Orthorhombic CsRbLi2Zn2O4 from first principles

This crystal was built from RbLiZnO2 (I-4m2; itself a constructed crystal) by replacing 50% of the Rb by Cs in an ordered pattern.

Method
r2SCAN: meta-GGA DFT (our DFT code), gave the structure
HSE06: hybrid DFT (our DFT code), at the r2SCAN geometry
PBEsol: plane-wave DFT (our DFT code), relaxed for itself

Computing times, on virtual CPUs of a shared AMD EPYC server
Method | k-points | One run
r2SCAN (our DFT code) | 6×6×6 | 66 s on 1 CPU
PBEsol (our DFT code) | 6×6×6 | 38 s on 1 CPU
rMS-RPBEl (VASP) | 6×6×6 | not given
r2SCAN+D3(BJ)-ATM (our DFT code) | 6×6×6 | 35 s on 1 CPU
HSE06 (our DFT code) | 3×3×3 | 41 s on 1 CPU
DD-r2SCANH+SOC (our DFT code) | 3×3×3 | 3.4 min on 2 CPUs
One run is the wall time to compute the 10-atom cell from scratch, at fixed geometry with those k-points, plus any analysis of its bands, orbitals and charges, which differs between methods. One run of DD-r2SCANH+SOC (our DFT code) leaves out the run for its permittivity.

Properties
Property | r2SCAN | HSE06 | PBEsol
Band gap (eV) | 2.99 | 4.03 | 2.39
Formation energy (eV/atom) | −1.678 | n/a | −1.551
Volume per atom (Å³) | 14.62 | n/a | 14.36
Mean static permittivity | 12.9 | n/a | 15.2
Bulk modulus (GPa) | n/a | n/a | 55
Harmonic-mean electron mass (m_e) | 0.343 | n/a | 0.317

In r2SCAN the valence edge is mainly O p. The hybrid DD-r2SCANH+SOC in our DFT code disagrees on the band gap, giving 5.51 eV.

Stability
At 0 K, r2SCAN finds no imaginary vibration at the zone centre.

Structure
The crystal is orthorhombic (C222). Its primitive cell in JSON:
{"lattice_angstrom": [[-3.5281, 3.5281, 0.0], [-3.5282, -3.5282, 0.0], [1.7641, 1.7641, 5.8735]], "species": ["Li", "Li", "O", "O", "O", "O", "Zn", "Zn", "Cs", "Rb"], "fractional": [[0.7501, 0.0, 0.5], [0.2499, 0.5, 0.5], [0.0, 0.3285, 0.6569], [0.5, 0.8285, 0.6569], [0.5, 0.1715, 0.3431], [0.0, 0.6715, 0.3431], [0.7496, 0.5, 0.5], [0.2504, 0.0, 0.5], [0.0, 0.0, 0.0], [0.5, 0.5, 0.0]]}